Relaxed structures: Pmmn Ag3Sn(001) on P-6m2 MoP(10-11)

2 cells of Ag3Sn(001) on 4 of MoP(10-11), with [100] along [11-2-3]; the film is strained by +0.2% and −4.9% in the plane and +3.3% along its normal. The learned potential PET-MAD placed the film on the substrate, for up to three pairs of terminations. DFT then relaxed up to 6 Å on each side of the interface, with the rest of the substrate held and the rest of the film rigid, and the same atoms of each slab alone.

The interface (36 Ag, 24 Mo, 24 P and 12 Sn atoms), relaxed in r2SCAN+rVV10:
96
Lattice="-1.6146 4.2347 0 -11.3023 -4.2347 0 0 0 40.32" pbc="T T F"
P -11.305 -3.061 6.636
P -9.69 1.174 6.636
P -6.461 1.174 6.636
P -3.232 1.174 6.636
Mo -11.304 -0.617 7.146
Mo -8.075 -0.617 7.146
Mo -4.846 -0.617 7.146
Mo -3.231 3.618 7.146
P -9.691 -1.264 8.777
P -6.461 -1.264 8.777
P -4.847 2.971 8.777
P -1.618 2.971 8.777
Mo -11.304 -3.096 9.137
Mo -9.69 1.138 9.137
Mo -6.46 1.138 9.137
Mo -3.231 1.138 9.137
P -11.305 0.536 10.869
P -8.076 0.536 10.869
P -4.847 0.536 10.869
P -1.617 0.536 10.869
Mo -9.689 -1.276 11.227
Mo -6.46 -1.276 11.227
Mo -4.845 2.959 11.227
Mo -1.616 2.959 11.227
P -11.303 -1.858 12.988
P -8.074 -1.868 12.978
P -6.464 2.381 12.982
P -3.225 2.378 12.983
Mo -11.311 0.558 13.324
Mo -8.078 0.557 13.305
Mo -4.846 0.569 13.299
Mo -1.61 0.565 13.314
P -6.458 0.001 15.021
P -3.243 -0.018 15.026
P -9.673 -0.044 15.059
P -1.626 4.206 15.09
Mo -8.044 -1.855 15.407
Mo -11.313 -1.845 15.439
Mo -4.862 -1.817 15.419
Mo -3.245 2.404 15.418
P -9.639 -2.55 17.151
P -1.653 1.746 17.248
P -4.867 1.772 17.261
Mo -9.635 -0.109 17.442
Mo -3.265 -0.072 17.372
Mo -6.504 -0.036 17.366
P -8.086 1.778 17.352
Mo -1.616 4.185 17.497
Sn -10.796 -2.056 19.457
Ag -7.912 -1.305 19.509
Sn -4.957 -0.205 19.644
Ag -2.124 1.015 19.701
Ag -7.26 1.322 20.235
Ag -4.318 2.565 20.3
Ag -10.03 0.415 20.444
Ag -1.592 3.69 20.501
Ag -9.243 -1.736 22.112
Ag -6.436 -0.745 22.068
Ag -3.595 0.428 22.136
Ag -0.777 1.523 22.223
Ag -5.827 1.965 22.93
Ag -11.436 -0.102 23.045
Sn -8.609 0.9 23.055
Sn -3.01 3.074 23.068
Sn -10.659 -2.25 24.816
Sn -5.008 -0.133 24.816
Ag -7.834 -1.192 24.874
Ag -2.183 0.926 24.874
Ag -10.057 0.397 25.753
Ag -7.228 1.454 25.752
Ag -4.406 2.514 25.753
Ag -1.577 3.572 25.752
Ag -9.243 -1.722 27.466
Ag -6.422 -0.662 27.466
Ag -3.592 0.396 27.466
Ag -0.771 1.456 27.466
Ag -11.468 -0.134 28.343
Ag -5.817 1.984 28.343
Sn -8.641 0.925 28.405
Sn -2.99 3.042 28.405
Sn -10.662 -2.25 30.124
Sn -5.011 -0.132 30.124
Ag -7.835 -1.192 30.213
Ag -2.184 0.926 30.213
Ag -10.037 0.405 31.054
Ag -7.251 1.448 31.058
Ag -4.386 2.522 31.054
Ag -1.6 3.566 31.058
Ag -9.213 -1.701 32.809
Ag -6.454 -0.671 32.815
Ag -3.562 0.416 32.809
Ag -0.803 1.446 32.815
Ag -11.465 -0.128 33.511
Ag -5.814 1.989 33.511
Sn -8.645 0.933 33.753
Sn -2.994 3.051 33.753

The strained slab of Pmmn Ag3Sn(001) alone (36 Ag and 12 Sn atoms), relaxed in r2SCAN+rVV10:
48
Lattice="-1.6146 4.2347 0 -11.3023 -4.2347 0 0 0 28" pbc="T T F"
Sn -10.679 -2.233 6.735
Sn -5.028 -0.116 6.737
Ag -7.854 -1.175 7.089
Ag -2.203 0.943 7.089
Ag -10.116 0.396 7.797
Ag -7.207 1.489 7.797
Ag -4.463 2.514 7.798
Ag -1.556 3.607 7.797
Ag -9.299 -1.716 9.512
Ag -6.41 -0.634 9.513
Ag -3.647 0.402 9.514
Ag -0.758 1.483 9.512
Ag -11.487 -0.117 10.394
Sn -8.662 0.942 10.437
Ag -5.836 2.001 10.394
Sn -3.01 3.06 10.437
Sn -10.681 -2.235 12.209
Sn -5.03 -0.118 12.209
Ag -7.856 -1.176 12.268
Ag -2.205 0.941 12.268
Ag -10.079 0.412 13.146
Ag -7.25 1.47 13.146
Ag -4.428 2.53 13.146
Ag -1.599 3.587 13.146
Ag -9.265 -1.706 14.859
Ag -6.444 -0.646 14.86
Ag -3.614 0.411 14.859
Ag -0.793 1.471 14.86
Ag -11.49 -0.118 15.737
Ag -5.839 1.999 15.737
Sn -8.663 0.94 15.798
Sn -3.012 3.057 15.798
Sn -10.684 -2.235 17.517
Sn -5.033 -0.117 17.517
Ag -7.857 -1.176 17.607
Ag -2.206 0.941 17.607
Ag -10.059 0.42 18.448
Ag -4.408 2.537 18.448
Ag -7.273 1.464 18.452
Ag -1.622 3.581 18.452
Ag -9.235 -1.686 20.202
Ag -6.476 -0.656 20.208
Ag -3.584 0.431 20.202
Ag -0.825 1.461 20.208
Ag -11.487 -0.113 20.904
Ag -5.836 2.005 20.904
Sn -8.667 0.949 21.146
Sn -3.016 3.066 21.146
